Relaxed surfaces of Pd7Al (Fm-3m)

Miller indices refer to the conventional cell with roughly a = 7.9 Å. A slab's termination, or an adsorbate's site, needn't be the most stable one. Unless it was free, the lattice is the bulk crystal's, which may come from another functional.

A (111) slab (3 Al and 21 Pd atoms), relaxed in r2SCAN with the first 8 atoms held:
24
Lattice="5.4982 0 0 -2.7491 4.7616 0 0 0 25.5032" pbc="T T F"
Pd 0 1.587 11.629
Al 2.749 1.587 11.629
Pd -1.375 3.968 11.629
Pd 1.375 3.968 11.629
Pd 1.375 0.794 13.874
Pd 4.124 0.794 13.874
Pd 0 3.174 13.874
Pd 2.749 3.174 13.874
Pd 1.373 0.793 7.098
Pd 4.125 0.793 7.098
Pd 2.749 3.176 7.098
Al 0 3.174 7.318
Pd 0 0 9.36
Pd 2.749 0.007 9.386
Pd 1.381 2.377 9.386
Pd 4.117 2.377 9.386
Pd 2.749 0 16.109
Pd -1.375 2.381 16.109
Pd 1.375 2.381 16.109
Al 0 0 16.189
Pd 0 1.564 18.325
Pd -1.395 3.98 18.325
Pd 1.395 3.98 18.325
Pd 2.749 1.587 18.378

A (100) slab (3 Al and 21 Pd atoms), relaxed in r2SCAN with the first 8 atoms held:
24
Lattice="5.4982 0 0 0 5.4982 0 0 0 23.9996" pbc="T T F"
Al 0 0 11.028
Pd 2.749 0 11.028
Pd 0 2.749 11.028
Pd 2.749 2.749 11.028
Pd 1.375 1.375 12.972
Pd 4.124 1.375 12.972
Pd 1.375 4.124 12.972
Pd 4.124 4.124 12.972
Pd 0 0 7.086
Pd 2.749 0 7.119
Pd 0 2.749 7.119
Al 2.749 2.749 7.388
Pd 1.363 1.363 9.079
Pd 4.135 1.363 9.079
Pd 1.363 4.135 9.079
Pd 4.135 4.135 9.079
Pd 0 0 14.922
Pd 2.749 0 14.901
Pd 0 2.749 14.901
Al 2.749 2.749 14.971
Pd 1.404 1.404 16.798
Pd 4.094 1.404 16.798
Pd 1.404 4.094 16.798
Pd 4.094 4.094 16.798

A (110) slab (4 Al and 28 Pd atoms), relaxed in r2SCAN:
32
Lattice="5.4982 0 0 0 7.7757 0 0 0 25.2765" pbc="T T F"
Pd 1.343 2.053 7.29
Pd 4.155 2.053 7.29
Pd 2.749 3.944 8.506
Pd 0 7.773 8.497
Pd 2.749 7.755 8.607
Al 0 3.769 8.679
Pd 1.348 5.793 9.783
Pd 4.151 5.793 9.783
Pd 1.387 1.927 9.951
Pd 4.111 1.927 9.951
Al 2.749 7.725 11.229
Pd 0 3.893 11.303
Pd 2.749 3.914 11.26
Pd 0 7.75 11.253
Pd 1.376 5.843 12.612
Pd 4.122 5.843 12.612
Pd 1.373 1.955 12.665
Pd 4.126 1.955 12.665
Pd 0 0.027 14.016
Pd 2.749 0.005 13.974
Al 0 3.837 14.048
Pd 2.749 3.862 14.024
Pd 1.362 5.815 15.325
Pd 4.136 5.815 15.325
Pd 1.402 1.905 15.493
Pd 4.097 1.905 15.493
Al 2.749 7.657 16.597
Pd 0 3.868 16.67
Pd 0 0.056 16.77
Pd 2.749 3.885 16.78
Pd 1.406 5.941 17.987
Pd 4.093 5.941 17.987

A (331) slab (6 Al and 42 Pd atoms), relaxed in r2SCAN with the first 16 atoms held:
48
Lattice="5.4982 0 0 2.7491 11.9831 0 0 0 24.0912" pbc="T T F"
Pd 2.749 4.415 10.708
Pd 5.498 4.415 10.708
Pd 4.124 10.406 10.708
Pd 6.873 10.406 10.708
Al 2.749 0.631 11.6
Pd 5.498 0.631 11.6
Pd 4.124 6.622 11.6
Pd 6.873 6.622 11.6
Pd 1.375 2.838 12.492
Pd 4.124 2.838 12.492
Pd 2.749 8.83 12.492
Pd 5.498 8.83 12.492
Pd 2.749 5.046 13.384
Al 5.498 5.046 13.384
Pd 4.124 11.037 13.384
Pd 6.873 11.037 13.384
Pd 1.342 1.737 7.204
Pd 4.156 1.737 7.204
Pd 5.498 7.613 7.218
Pd 2.749 7.61 7.376
Pd 2.749 3.831 8.003
Pd 4.116 9.8 8.046
Pd 6.88 9.8 8.046
Al 5.498 3.703 8.193
Pd 2.749 11.978 8.843
Pd 2.749 0.002 8.922
Pd 4.153 5.902 8.857
Pd 6.843 5.902 8.857
Pd 1.389 2.176 9.849
Pd 4.11 2.176 9.849
Pd 5.498 8.181 9.819
Al 2.749 8.252 9.792
Pd 2.749 1.242 14.223
Pd 4.122 7.26 14.25
Pd 6.875 7.26 14.25
Pd 5.498 1.265 14.299
Pd 1.39 3.474 15.247
Pd 4.108 3.474 15.247
Al 2.749 9.471 15.164
Pd 5.498 9.511 15.169
Pd 5.498 5.663 15.963
Pd 2.749 5.69 16.083
Pd 4.118 11.629 16.108
Pd 6.879 11.629 16.108
Al 2.749 1.782 16.64
Pd 4.088 7.983 16.811
Pd 6.909 7.983 16.811
Pd 5.498 1.856 16.932
